Relaxed point defects in Sr3Zr2O7 (Cmc21)

Each is one defect in a periodic cell, named by the atoms that it adds and removes. Nearby atoms may have rearranged, and its site needn't be the most stable one. Unless it was free, the lattice is the bulk crystal's, which may come from another functional.

O in place of one Sr atom (O57Sr23Zr16, charge -2), loosely relaxed in r2SCAN:
96
Lattice="0 11.653 0 0 0 11.6532 10.4621 2.9132 5.8266" pbc="T T T"
O 0.025 1.83 0.088
O 1.859 11.451 1.227
O 1.749 5.659 1.263
O 2.257 2.835 1.554
O 2.098 8.512 1.687
O 4.191 9.866 2.44
Sr 0.028 1.454 2.73
Sr 0.03 7.326 2.747
O 4.109 4.855 2.767
Zr 2.127 4.347 2.924
Zr 2.105 10.286 2.917
O 0.002 3.974 3.022
Sr 3.909 7.309 3.044
O 0.016 9.895 2.99
O 4.143 10.961 3.47
O 1.761 6.068 4.152
O 1.595 11.833 4.258
O 8.188 6.091 4.616
O 2.327 8.979 4.558
O 8.096 11.885 4.59
O 2.262 3.239 4.669
Sr 0.008 10.271 5.619
O 6.341 4.072 5.672
Sr 0.031 4.408 5.655
O 4.126 6.955 5.721
Zr 2.109 1.495 5.756
Zr 8.424 4.39 5.811
Zr 2.063 7.322 5.802
O 6.329 9.851 5.801
Zr 8.392 10.227 5.838
O 10.432 10.592 5.818
Sr 6.442 13.237 5.874
Sr 3.95 4.477 5.989
Sr 6.523 7.354 5.989
Sr 3.935 10.284 6.012
O 4.084 12.785 6.121
O 8.69 2.712 7.036
O 1.771 5.673 7.077
O 8.696 8.531 7.06
O 1.734 11.484 7.107
O 2.203 2.738 7.5
O 8.166 5.609 7.508
O 2.331 8.56 7.47
O 8.21 11.435 7.525
Sr 0.04 1.492 8.55
O 6.349 1.865 8.531
O 4.131 4.758 8.58
Sr 0.003 7.256 8.603
O 6.339 7.635 8.609
Sr 3.94 1.402 8.749
Zr 2.071 4.378 8.738
Zr 8.416 7.291 8.748
Zr 2.025 10.216 8.724
O 4.121 10.51 8.732
Zr 8.374 13.141 8.729
Sr 6.54 10.133 8.849
Sr 6.519 4.339 8.918
Sr 3.927 7.263 8.902
O 0.005 9.749 8.87
O 8.663 3.183 9.954
O 1.802 6.047 9.993
O 8.694 8.979 9.965
O 1.749 11.853 9.999
O 2.318 3.149 10.384
O 8.121 6.077 10.427
O 2.3 8.946 10.39
O 8.118 11.93 10.418
O 4.148 12.77 11.324
Sr 0.049 4.357 11.536
O 6.347 9.849 11.457
Sr 0.034 10.237 11.503
O 6.329 4.037 11.575
O 4.118 6.98 11.582
Zr 8.385 10.243 11.646
Sr 3.959 10.318 11.573
Zr 2.16 1.489 11.67
Zr 8.407 4.396 11.669
Zr 2.048 7.318 11.678
O 10.454 10.635 11.726
Sr 3.926 4.459 11.821
O 10.449 4.813 11.759
Sr 6.513 7.377 11.842
Sr 6.449 13.198 11.925
O 8.746 2.718 12.873
O 8.673 8.555 12.886
O 8.129 5.623 13.344
O 8.123 11.443 13.324
O 6.443 1.894 14.441
O 6.344 7.64 14.488
Zr 8.381 7.295 14.582
Zr 8.391 13.14 14.571
Sr 6.451 4.294 14.715
O 10.454 6.96 14.688
Sr 6.524 10.196 14.769
O 8.739 3.152 15.803
O 8.621 9 15.789

O in place of one Sr atom (O57Sr23Zr16, charge -4), loosely relaxed in r2SCAN:
96
Lattice="0 11.653 0 0 0 11.6532 10.4621 2.9132 5.8266" pbc="T T T"
O 0.025 1.787 0.1
O 1.781 11.461 1.285
O 1.776 5.767 1.381
O 2.133 8.575 1.618
O 4.144 10.127 2.71
Sr 0.041 1.359 2.766
O 4.128 4.766 2.757
Sr 0.078 7.224 2.757
Zr 2.132 10.231 2.936
Zr 2.199 4.092 3.045
Sr 3.857 7.244 2.968
O 2.211 2.041 3.449
O 1.742 6.053 4.149
O 2.374 8.807 4.5
O 1.788 11.453 4.509
O 8.131 6.039 4.615
O 8.13 11.874 4.581
O 2.262 3.727 5.105
Zr 2.179 1.661 5.487
O 6.403 3.955 5.629
Sr 0.04 4.456 5.683
O 6.299 9.876 5.698
Sr 0.091 10.193 5.729
O 0.025 1.879 5.752
Zr 8.454 4.349 5.811
O 4.158 6.881 5.801
Zr 2.096 7.236 5.779
Zr 8.386 10.207 5.822
O 10.423 10.592 5.805
Sr 3.831 10.339 5.934
Sr 6.484 13.162 5.927
O 4.112 1.194 6.032
Sr 6.523 7.386 5.97
Sr 4.123 4.47 6.191
O 8.694 2.655 7.043
O 8.681 8.517 7.054
O 1.754 5.748 7.233
O 1.781 11.544 7.205
O 2.321 8.603 7.395
O 2.217 2.733 7.466
O 8.123 5.582 7.492
O 8.119 11.408 7.501
Sr 0.151 1.43 8.483
O 6.331 1.838 8.553
Sr 0.036 7.207 8.617
O 6.329 7.64 8.587
O 4.146 10.473 8.623
Sr 3.886 1.339 8.698
Zr 2.079 4.299 8.737
O 4.161 4.775 8.691
Zr 8.412 7.247 8.744
Zr 2.062 10.206 8.717
Zr 8.391 13.078 8.746
O 10.455 6.873 8.804
O 0.021 9.7 8.816
O 0.003 3.984 8.91
Sr 3.904 7.269 8.858
Sr 6.513 10.116 8.915
O 10.437 12.704 8.863
Sr 6.543 4.29 8.968
O 8.639 3.117 9.968
O 8.675 8.927 9.987
O 1.811 5.908 10.116
O 1.728 11.78 10.059
O 2.461 2.945 10.213
O 8.081 6.021 10.394
O 2.341 8.882 10.354
O 8.048 11.851 10.412
O 4.158 12.619 11.408
Sr 0.062 10.235 11.484
O 6.354 4.012 11.587
O 4.141 7.02 11.618
O 6.337 9.777 11.556
Zr 2.197 1.453 11.69
Sr 0.17 4.303 11.702
Zr 8.452 4.36 11.663
Zr 2.04 7.27 11.691
Zr 8.388 10.204 11.668
O 10.447 10.558 11.74
Sr 3.909 4.498 11.764
Sr 3.936 10.181 11.803
Sr 6.543 7.317 11.874
Sr 6.437 13.166 11.919
O 2.193 3.134 12.805
O 8.807 2.713 12.879
O 8.672 8.534 12.931
O 8.196 5.602 13.321
O 8.128 11.431 13.312
O 6.469 1.868 14.401
O 6.344 7.572 14.475
Zr 8.409 7.246 14.621
Zr 8.414 13.114 14.575
Sr 6.459 4.264 14.706
Sr 6.49 10.125 14.721
O 8.799 3.12 15.789
O 8.608 8.97 15.786

O in place of one Sr atom (O57Sr23Zr16, charge -1, atomic moments summing to 0.8 μB), loosely relaxed in r2SCAN:
96
Lattice="0 11.653 0 0 0 11.6532 10.4621 2.9132 5.8266" pbc="T T T"
O 0.009 1.831 0.086
O 1.834 11.445 1.247
O 1.756 5.667 1.274
O 2.252 2.821 1.563
O 2.244 8.547 1.687
O 4.273 10.196 2.426
Sr 0.024 7.24 2.746
O 4.12 4.84 2.755
Zr 2.135 4.336 2.923
Zr 1.944 10.254 2.924
Sr 3.941 7.266 3.045
O 0.003 9.806 2.998
O 4.262 11.078 3.449
O 1.793 6.069 4.152
O 1.556 11.814 4.248
O 2.472 9.001 4.522
O 8.169 6.071 4.594
O 8.168 11.867 4.589
O 2.255 3.227 4.66
O 6.339 4.037 5.672
Sr 0.034 4.404 5.672
O 4.139 6.933 5.74
Zr 2.098 1.486 5.754
Zr 8.404 4.385 5.817
Zr 2.089 7.33 5.786
O 0.015 7.736 5.83
O 6.346 9.874 5.786
Sr 6.427 13.189 5.823
Zr 8.417 10.226 5.859
O 10.46 10.613 5.915
Sr 3.95 4.462 5.999
Sr 6.527 7.368 5.966
Sr 3.954 10.274 6.107
O 4.065 12.751 6.095
O 8.691 2.713 7.054
O 1.775 5.711 7.095
O 8.699 8.538 7.078
O 1.72 11.494 7.116
O 2.338 8.587 7.44
O 2.217 2.754 7.475
O 8.153 5.614 7.502
O 8.179 11.44 7.527
O 6.329 1.868 8.534
Sr 0.034 1.494 8.564
Sr 10.46 4.412 8.563
O 4.117 4.744 8.606
Sr 0.018 7.246 8.575
O 6.329 7.648 8.603
Zr 2.06 4.375 8.734
Zr 8.398 7.282 8.749
Zr 2.013 10.217 8.722
O 4.119 10.51 8.732
Zr 8.318 13.14 8.73
Sr 3.929 1.41 8.775
O 10.46 6.919 8.849
O 0.009 9.753 8.833
Sr 6.5 4.347 8.921
Sr 3.919 7.251 8.878
Sr 6.536 10.138 8.873
O 8.671 3.162 9.962
O 1.786 6.026 10.018
O 8.676 8.971 9.973
O 1.733 11.824 10.019
O 2.295 3.125 10.37
O 8.105 6.067 10.415
O 2.273 8.916 10.359
O 8.096 11.931 10.418
O 4.118 12.752 11.328
Sr 0.039 4.367 11.523
O 6.343 9.881 11.5
Sr 0.004 10.243 11.48
Sr 3.928 10.3 11.515
Sr 10.417 13.194 11.503
O 6.313 4.002 11.56
O 4.127 6.982 11.563
Zr 8.399 10.246 11.633
Zr 2.134 1.486 11.676
Zr 8.382 4.403 11.661
Zr 2.065 7.308 11.676
Sr 3.92 4.463 11.788
O 10.427 4.801 11.771
Sr 6.516 7.396 11.828
Sr 6.422 13.157 11.94
O 8.686 2.739 12.901
O 8.682 8.58 12.899
O 8.081 5.639 13.331
O 8.198 11.457 13.308
O 6.44 1.796 14.495
O 6.339 7.721 14.484
Zr 8.374 7.287 14.579
Zr 8.415 13.131 14.574
Sr 6.449 4.24 14.709
O 10.442 6.951 14.654
Sr 6.66 10.204 14.77
O 8.729 3.14 15.807
O 8.67 8.98 15.82

O in place of one Sr atom (O57Sr23Zr16, charge -3, atomic moments summing to 0.9 μB), loosely relaxed in r2SCAN:
96
Lattice="0 11.653 0 0 0 11.6532 10.4621 2.9132 5.8266" pbc="T T T"
O 0.025 1.79 0.085
O 1.788 11.521 1.34
O 1.757 5.753 1.356
O 2.126 8.579 1.602
O 4.125 4.808 2.737
O 4.142 10.098 2.704
Sr 0.044 1.4 2.78
Sr 0.06 7.25 2.752
Zr 2.131 10.22 2.935
O 0.003 3.962 2.978
Zr 2.181 4.233 2.965
Sr 3.889 7.298 2.967
O 2.305 2.17 3.6
O 1.762 6.044 4.131
O 2.358 8.81 4.505
O 1.813 11.481 4.496
O 8.141 6.038 4.614
O 8.127 11.873 4.586
O 2.233 3.612 5.015
Zr 2.164 1.55 5.65
O 6.387 3.973 5.65
O 6.305 9.872 5.705
Sr 0.072 10.184 5.717
O 0.025 1.854 5.785
Zr 8.447 4.35 5.814
O 4.152 6.888 5.811
Zr 2.087 7.237 5.782
Zr 8.39 10.205 5.819
Sr 6.486 13.166 5.94
Sr 6.527 7.382 5.961
Sr 3.862 10.292 5.95
O 4.117 1.152 6.094
Sr 4.095 4.466 6.15
O 8.695 2.66 7.046
O 8.686 8.513 7.049
O 1.751 5.683 7.163
O 1.764 11.548 7.194
O 2.307 8.584 7.404
O 2.221 2.708 7.477
O 8.147 5.579 7.5
O 8.144 11.409 7.503
Sr 0.106 1.429 8.528
O 6.343 1.832 8.57
Sr 0.021 7.212 8.6
O 6.336 7.632 8.589
O 4.138 10.467 8.616
Sr 3.919 1.34 8.735
Zr 2.073 4.309 8.73
O 4.157 4.759 8.657
Zr 8.411 7.256 8.739
Zr 2.056 10.197 8.725
Zr 8.395 13.085 8.749
O 0.021 9.708 8.818
O 0.004 3.98 8.909
Sr 3.918 7.264 8.854
Sr 6.52 10.118 8.905
O 10.449 12.717 8.864
Sr 6.548 4.29 8.952
O 8.661 3.132 9.956
O 8.683 8.93 9.982
O 1.817 5.93 10.077
O 1.726 11.771 10.065
O 2.441 2.97 10.23
O 8.112 6.032 10.405
O 2.348 8.887 10.35
O 8.068 11.86 10.418
O 4.15 12.632 11.394
Sr 10.458 7.338 11.486
O 6.336 9.788 11.538
Sr 0.058 10.235 11.504
O 6.35 4.012 11.571
O 4.134 7.005 11.615
Zr 2.184 1.456 11.671
Sr 0.137 4.302 11.66
Zr 8.44 4.352 11.665
Sr 3.919 4.486 11.743
Zr 2.041 7.28 11.669
Zr 8.386 10.203 11.663
O 10.451 10.554 11.73
Sr 3.943 10.19 11.796
Sr 6.539 7.321 11.86
Sr 6.438 13.163 11.918
O 8.79 2.702 12.876
O 2.196 3.098 12.863
O 8.675 8.524 12.918
O 8.187 5.596 13.325
O 8.139 11.418 13.317
O 6.459 1.857 14.403
O 6.349 7.583 14.475
Zr 8.403 7.25 14.613
Zr 8.407 13.107 14.574
Sr 6.455 4.258 14.706
Sr 6.493 10.131 14.725
O 8.778 3.116 15.794
O 8.619 8.967 15.785
O 10.429 10.59 17.454

O in place of one Sr atom (O57Sr23Zr16, charge +1, atomic moments summing to 0.9 μB), loosely relaxed in r2SCAN:
96
Lattice="0 11.653 0 0 0 11.6532 10.4621 2.9132 5.8266" pbc="T T T"
O 0.014 7.76 0.152
O 1.76 11.488 1.277
O 1.807 5.78 1.372
O 2.134 2.868 1.508
O 2.67 8.756 1.582
O 4.337 11.256 2.743
Sr 0.031 1.488 2.757
O 4.138 4.736 2.791
Zr 2.136 4.317 2.948
O 0.064 9.704 2.948
Zr 1.967 10.22 2.907
Sr 3.934 7.177 3.056
O 4.526 12.561 3.129
O 1.793 6.023 4.198
O 1.69 11.749 4.259
O 8.075 5.992 4.539
O 2.564 8.955 4.463
O 8 11.844 4.509
O 2.193 3.162 4.646
O 6.318 3.963 5.709
Sr 0.04 4.343 5.701
O 6.336 9.843 5.723
Zr 2.098 1.452 5.796
Zr 8.37 4.362 5.824
O 4.141 6.873 5.772
Zr 2.113 7.309 5.798
Zr 8.411 10.21 5.84
O 0.028 7.749 5.874
Sr 3.942 4.404 5.986
Sr 6.512 7.356 5.98
Sr 6.48 13.146 6.032
Sr 3.964 10.275 6.068
O 4.083 12.769 6.134
O 8.701 2.711 7.09
O 1.761 5.718 7.131
O 8.69 8.568 7.093
O 1.724 11.467 7.135
O 2.371 8.595 7.427
O 2.169 2.751 7.474
O 8.165 5.61 7.471
O 8.097 11.482 7.458
Sr 0.045 1.511 8.642
O 4.115 4.676 8.602
Sr 0.07 7.151 8.565
O 6.334 7.611 8.616
Sr 10.446 10.051 8.608
O 6.367 1.814 8.717
Zr 2.065 4.366 8.745
Zr 8.391 7.257 8.746
Zr 2.114 10.208 8.732
O 4.135 10.552 8.718
Zr 8.385 13.108 8.736
Sr 3.921 1.451 8.795
O 10.453 6.938 8.823
Sr 6.508 4.319 8.901
Sr 3.936 7.19 8.854
Sr 6.54 10.107 8.874
O 8.749 3.075 10.021
O 8.654 8.916 10.012
O 1.726 11.795 10.024
O 1.784 6.006 10.075
O 2.275 3.1 10.354
O 8.136 6.004 10.394
O 2.279 8.921 10.352
O 8.195 11.845 10.369
O 4.094 12.767 11.351
O 6.306 4.004 11.479
O 4.139 6.899 11.469
O 6.346 9.888 11.523
Sr 0.042 10.276 11.522
Sr 10.43 13.206 11.512
Sr 0.083 4.35 11.584
Zr 8.418 10.203 11.647
Sr 3.949 10.299 11.598
Sr 6.47 13.144 11.633
Zr 2.114 1.47 11.663
Zr 8.36 4.374 11.667
Zr 2.12 7.331 11.679
Sr 3.929 4.422 11.782
O 10.414 4.669 11.815
Sr 6.508 7.379 11.793
O 8.699 8.577 12.932
O 8.401 2.669 12.971
O 8.097 5.634 13.309
O 8.079 11.475 13.289
O 5.702 13.071 14.34
O 6.318 7.682 14.449
Zr 8.38 7.267 14.585
O 10.46 12.637 14.629
Zr 8.562 13.011 14.566
Sr 6.505 4.289 14.72
O 10.431 6.946 14.682
Sr 6.633 10.096 14.718
O 8.554 3.031 15.79
O 8.676 8.963 15.821
O 10.425 4.692 17.438

O in place of one Zr atom (O57Sr24Zr15, charge -2), loosely relaxed in r2SCAN:
96
Lattice="0 11.653 0 0 0 11.6532 10.4621 2.9132 5.8266" pbc="T T T"
O 0.051 7.655 0.055
O 1.812 5.614 1.32
O 1.726 11.275 1.315
O 2.349 8.457 1.733
O 2.437 2.74 1.879
Sr 0.329 1.416 2.286
Sr 0.006 7.246 2.74
Zr 2.085 10.183 2.918
O 4.124 10.619 2.937
Zr 2.045 4.323 2.974
O 4.144 4.735 3.042
Sr 3.964 7.204 3.118
O 0.009 9.742 3.106
Sr 3.931 1.438 3.233
O 1.696 6.042 4.202
O 1.774 11.886 4.201
O 7.913 6.005 4.509
O 8.154 11.842 4.552
O 2.221 3.169 4.746
O 2.311 8.951 4.665
O 6.299 3.859 5.614
O 10.264 4.882 5.72
O 4.117 6.942 5.708
O 6.358 9.893 5.744
Zr 8.338 4.395 5.822
Zr 2.042 7.285 5.826
Zr 8.438 10.21 5.821
O 4.095 1.174 5.864
Zr 1.966 1.464 5.888
Sr 4.001 4.458 5.875
Sr 3.958 10.301 5.915
Sr 6.5 7.401 6.004
Sr 6.555 13.124 5.996
O 1.69 5.531 7.027
O 1.807 11.344 7.027
O 8.741 2.714 7.05
O 8.689 8.529 7.08
O 7.955 5.625 7.462
O 8.214 11.445 7.482
O 2.255 8.292 7.598
O 2.204 2.57 7.701
O 4.112 4.732 8.437
O 4.161 10.457 8.496
O 6.378 1.786 8.573
Sr 3.994 1.27 8.656
Zr 2.085 4.406 8.651
Zr 8.372 7.228 8.735
O 6.338 7.688 8.65
Zr 2.074 10.089 8.681
Zr 8.458 13.134 8.729
O 10.431 6.835 8.787
Sr 6.545 10.148 8.858
Sr 0.191 1.464 9.013
Sr 6.473 4.269 8.967
Sr 3.989 7.214 8.955
O 8.66 3.108 10.005
O 1.8 5.96 10.009
O 8.658 8.917 9.996
O 1.817 11.5 10.001
O 8.101 6.044 10.418
O 2.487 8.846 10.407
O 8.13 11.865 10.381
O 2.439 3.35 10.581
O 2.747 1.931 10.788
O 4.176 1.718 11.165
Sr 0.075 10.274 11.431
Sr 0.099 4.39 11.517
Sr 10.396 7.302 11.457
O 6.25 9.971 11.514
Sr 10.447 13.117 11.478
O 6.361 3.992 11.576
O 4.158 6.747 11.59
Zr 8.352 10.218 11.641
Sr 3.669 10.675 11.639
Zr 8.413 4.391 11.68
Zr 2.159 7.269 11.693
Sr 6.474 7.409 11.814
O 10.424 10.598 11.751
Sr 6.58 13.197 11.776
O 10.43 4.787 11.892
Sr 4.015 4.307 12.102
O 8.627 2.658 12.858
O 8.652 8.553 12.902
O 8.051 5.668 13.284
O 8.118 11.435 13.292
O 6.311 7.734 14.408
Sr 10.446 10.118 14.4
O 6.314 13.407 14.388
Zr 8.406 13.087 14.547
Zr 8.354 7.256 14.58
O 10.446 12.618 14.594
Sr 6.548 4.264 14.726
Sr 6.501 10.174 14.696
O 10.443 6.905 14.753
O 8.67 3.076 15.788
O 8.651 8.926 15.829

O in place of one Zr atom (O57Sr24Zr15, charge -4), loosely relaxed in r2SCAN:
96
Lattice="0 11.653 0 0 0 11.6532 10.4621 2.9132 5.8266" pbc="T T T"
O 0.047 7.639 0.113
O 1.82 5.584 1.256
O 1.737 11.273 1.309
O 2.293 2.74 1.838
O 2.345 8.423 1.752
Sr 0.289 1.412 2.32
Zr 2.034 4.338 2.937
Zr 2.081 10.163 2.905
Sr 3.902 1.424 3.15
O 4.116 4.67 3.057
Sr 3.951 7.153 3.098
O 4.099 10.552 3.111
O 1.687 6.087 4.149
O 1.721 11.885 4.161
O 7.867 6.004 4.477
O 2.169 3.176 4.687
O 2.192 8.99 4.687
O 6.264 3.883 5.642
O 4.099 6.944 5.663
O 6.347 9.937 5.716
O 4.046 1.179 5.813
Zr 1.936 1.472 5.849
Zr 8.297 4.405 5.819
O 10.204 4.952 5.813
Zr 2.021 7.287 5.831
Zr 8.444 10.207 5.81
Sr 3.928 4.416 5.902
Sr 3.921 10.318 5.866
Sr 6.501 13.106 5.87
Sr 6.474 7.424 5.987
O 8.737 2.729 7.034
O 1.676 5.587 6.985
O 1.771 11.368 7.006
O 8.673 8.516 7.055
O 2.204 2.684 7.515
O 7.891 5.641 7.458
O 8.179 11.441 7.454
O 2.287 8.373 7.566
O 6.359 1.789 8.54
O 4.111 4.748 8.481
O 4.146 10.519 8.463
O 6.311 7.737 8.613
Sr 10.445 10.182 8.564
Sr 3.886 1.376 8.732
Zr 2.071 4.413 8.723
Zr 8.355 7.24 8.723
Zr 2.085 10.147 8.69
Zr 8.429 13.127 8.661
O 10.394 6.863 8.798
O 0.014 9.74 8.807
Sr 3.962 7.228 8.934
Sr 6.504 10.194 8.853
O 10.45 12.68 8.863
Sr 6.453 4.269 8.958
Sr 0.313 1.619 9.216
O 1.743 6.107 9.93
O 8.666 8.902 9.988
O 1.94 11.66 9.96
O 8.604 3.029 10.05
O 2.137 3.23 10.274
O 8.188 11.768 10.268
O 8.045 6.031 10.381
O 2.44 8.919 10.43
O 4.444 1.419 11.021
Sr 0.103 10.249 11.434
Sr 10.446 13.132 11.442
O 6.311 3.993 11.514
Sr 0.123 4.408 11.483
O 4.129 6.722 11.501
Sr 10.411 7.296 11.487
O 6.267 9.913 11.477
Zr 8.334 10.196 11.624
Sr 3.727 10.788 11.616
Sr 6.761 13.199 11.612
Zr 8.356 4.417 11.685
Zr 2.179 7.26 11.669
O 10.373 4.787 11.797
Sr 6.419 7.376 11.796
O 10.4 10.608 11.785
Sr 3.829 3.828 11.859
O 4.602 1.3 12.49
O 8.555 2.725 12.924
O 8.599 8.562 12.878
O 7.936 5.705 13.243
O 8.089 11.516 13.246
O 6.257 7.792 14.389
Sr 10.431 10.14 14.376
O 10.352 7.004 14.626
Zr 8.3 7.276 14.556
Zr 8.425 13.128 14.584
Sr 6.506 4.224 14.708
Sr 6.481 10.23 14.686
O 6.386 13.372 14.862
O 8.754 3.131 15.812
O 8.605 8.946 15.801
O 8.293 11.836 16.222

O in place of one Zr atom (O57Sr24Zr15, charge -6), loosely relaxed in r2SCAN:
96
Lattice="0 11.653 0 0 0 11.6532 10.4621 2.9132 5.8266" pbc="T T T"
O -0.001 7.612 0.047
O 1.806 5.561 1.212
O 1.84 11.281 1.336
O 2.537 2.744 1.844
O 2.211 8.363 1.781
Sr 0.399 1.436 2.293
Zr 2.115 4.366 2.91
Zr 2.066 10.12 2.929
Sr 4.003 1.271 3.103
O 4.114 4.839 3.21
Sr 3.928 7.321 3.18
O 4.029 10.03 3.469
O 1.692 6.099 4.135
O 1.761 11.891 4.126
O 7.965 6.05 4.501
O 8.135 11.836 4.554
O 2.166 3.195 4.676
O 1.969 9.006 4.763
O 6.275 4.022 5.651
O 4.07 7.073 5.73
Zr 1.973 1.464 5.812
Zr 8.356 4.409 5.841
O 10.239 5.016 5.842
Zr 1.938 7.3 5.835
Zr 8.366 10.223 5.799
O 4.078 12.773 5.765
Sr 6.488 13.223 5.811
Sr 3.905 4.505 5.864
Sr 3.885 10.198 5.922
Sr 6.495 7.367 6.043
O 6.33 9.858 5.956
O 1.671 5.571 6.94
O 8.827 2.744 7.025
O 1.771 11.362 6.995
O 8.672 8.501 7.052
O 2.234 2.713 7.476
O 7.926 5.612 7.5
O 8.235 11.425 7.486
O 2.2 8.38 7.588
O 6.396 1.886 8.267
O 4.101 4.801 8.512
Sr 10.452 10.183 8.5
O 4.119 10.458 8.537
Sr 3.963 1.37 8.602
O 6.34 7.653 8.636
Zr 2.062 4.45 8.683
Zr 8.418 7.227 8.727
Zr 2.033 10.171 8.706
Zr 8.379 13.149 8.67
O 10.46 6.831 8.75
Sr 6.511 10.12 8.777
Sr 3.946 7.302 8.922
O 10.42 12.7 8.859
Sr 6.431 4.274 9.005
Sr 0.278 1.692 9.174
O 1.735 6.156 9.882
O 8.747 8.928 9.935
O 1.826 11.71 9.922
O 8.56 3.091 10.008
O 1.969 3.308 10.253
O 8.049 11.864 10.318
O 8.125 6.05 10.411
O 2.386 8.972 10.466
O 4.523 1.711 10.766
O 6.315 9.722 11.306
Sr 0.06 4.488 11.424
O 4.095 6.759 11.424
Sr 10.374 13.11 11.447
Sr 10.4 7.268 11.488
Sr 0.158 10.262 11.464
Sr 3.785 11.075 11.451
Zr 2.159 7.28 11.643
Zr 8.276 10.198 11.579
Sr 3.801 3.819 11.659
O 6.321 4.127 11.664
Zr 8.379 4.375 11.697
O 10.413 4.752 11.776
Sr 6.405 7.281 11.769
O 10.345 10.565 11.795
Sr 6.515 13.151 11.901
O 8.537 8.566 12.85
O 8.621 2.694 12.902
O 5.132 11.742 13.169
O 8.094 5.676 13.281
O 8.152 11.496 13.268
O 6.244 7.653 14.312
Sr 6.333 10.201 14.447
Sr 10.355 10.163 14.371
O 10.351 7.099 14.527
Zr 8.299 7.307 14.53
Zr 8.407 13.16 14.593
Sr 6.483 4.405 14.725
O 10.44 12.639 14.707
O 6.427 1.999 14.834
O 8.81 3.142 15.844
O 8.556 8.951 15.805

O in place of one Zr atom (O57Sr24Zr15, charge -1, atomic moments summing to 0.9 μB), loosely relaxed in r2SCAN:
96
Lattice="0 11.653 0 0 0 11.6532 10.4621 2.9132 5.8266" pbc="T T T"
O 0.037 7.694 0.049
O 1.788 5.634 1.299
O 1.779 11.302 1.293
O 2.366 8.479 1.703
O 2.436 2.778 1.804
Sr 0.302 1.422 2.308
Zr 2.08 10.196 2.898
O 4.131 10.599 2.925
Zr 2.056 4.352 2.953
O 4.133 4.77 2.958
Sr 3.971 7.235 3.113
O 0.009 9.762 3.076
Sr 3.927 1.426 3.179
O 1.703 6.032 4.207
O 1.771 11.889 4.168
O 7.931 6.022 4.528
O 8.135 11.845 4.548
O 2.315 8.936 4.636
O 2.246 3.158 4.681
O 6.285 3.881 5.639
O 4.109 6.926 5.737
O 6.356 9.879 5.732
O 4.095 1.178 5.839
Zr 1.976 1.46 5.848
Zr 8.344 4.403 5.813
Zr 2.047 7.301 5.822
Zr 8.422 10.219 5.823
Sr 3.983 4.437 5.91
Sr 3.962 10.308 5.894
Sr 6.496 7.391 6.021
Sr 6.543 13.135 6.001
O 1.809 11.355 7.003
O 8.715 2.719 7.063
O 1.7 5.539 7.062
O 8.685 8.545 7.088
O 7.99 5.633 7.462
O 8.195 11.452 7.484
O 2.2 2.601 7.628
O 2.256 8.362 7.575
O 4.089 4.695 8.531
O 4.164 10.454 8.492
Zr 2.048 4.397 8.64
Sr 10.451 10.17 8.574
O 6.351 13.419 8.638
Sr 3.946 1.285 8.665
Zr 8.377 7.234 8.736
O 6.337 7.672 8.669
Zr 2.09 10.127 8.679
Zr 8.446 13.13 8.731
O 10.44 6.844 8.772
O 0.003 9.792 8.816
Sr 0.107 1.45 8.883
Sr 6.49 4.268 8.941
Sr 3.978 7.21 8.939
Sr 6.547 10.149 8.861
O 1.931 11.687 9.918
O 8.652 3.103 10.013
O 8.668 8.916 10.006
O 1.811 5.901 10.056
O 8.117 6.052 10.426
O 2.407 8.882 10.387
O 8.162 11.856 10.391
O 2.524 2.988 10.508
O 4.102 1.52 11.277
O 2.717 1.822 11.253
Sr 10.401 7.3 11.442
Sr 0.085 10.339 11.425
Sr 0.038 4.373 11.535
O 6.267 9.97 11.548
Sr 10.446 13.123 11.468
O 6.334 4 11.569
O 4.142 6.822 11.551
Zr 8.408 4.393 11.675
Zr 2.117 7.287 11.689
Zr 8.375 10.212 11.654
Sr 3.749 10.502 11.692
Sr 6.485 7.407 11.811
O 10.442 10.592 11.762
Sr 6.608 13.202 11.767
O 10.432 4.781 11.864
Sr 3.975 4.398 11.988
O 8.637 2.67 12.865
O 8.677 8.541 12.908
O 8.09 5.645 13.31
O 8.169 11.434 13.309
O 6.327 7.728 14.404
Sr 10.445 10.173 14.428
O 6.308 13.407 14.359
Zr 8.355 7.263 14.584
Zr 8.39 13.1 14.555
Sr 6.52 4.276 14.718
Sr 6.511 10.18 14.698
O 10.459 6.868 14.792
O 8.632 3.085 15.792
O 8.675 8.932 15.83
O 10.283 4.835 17.371
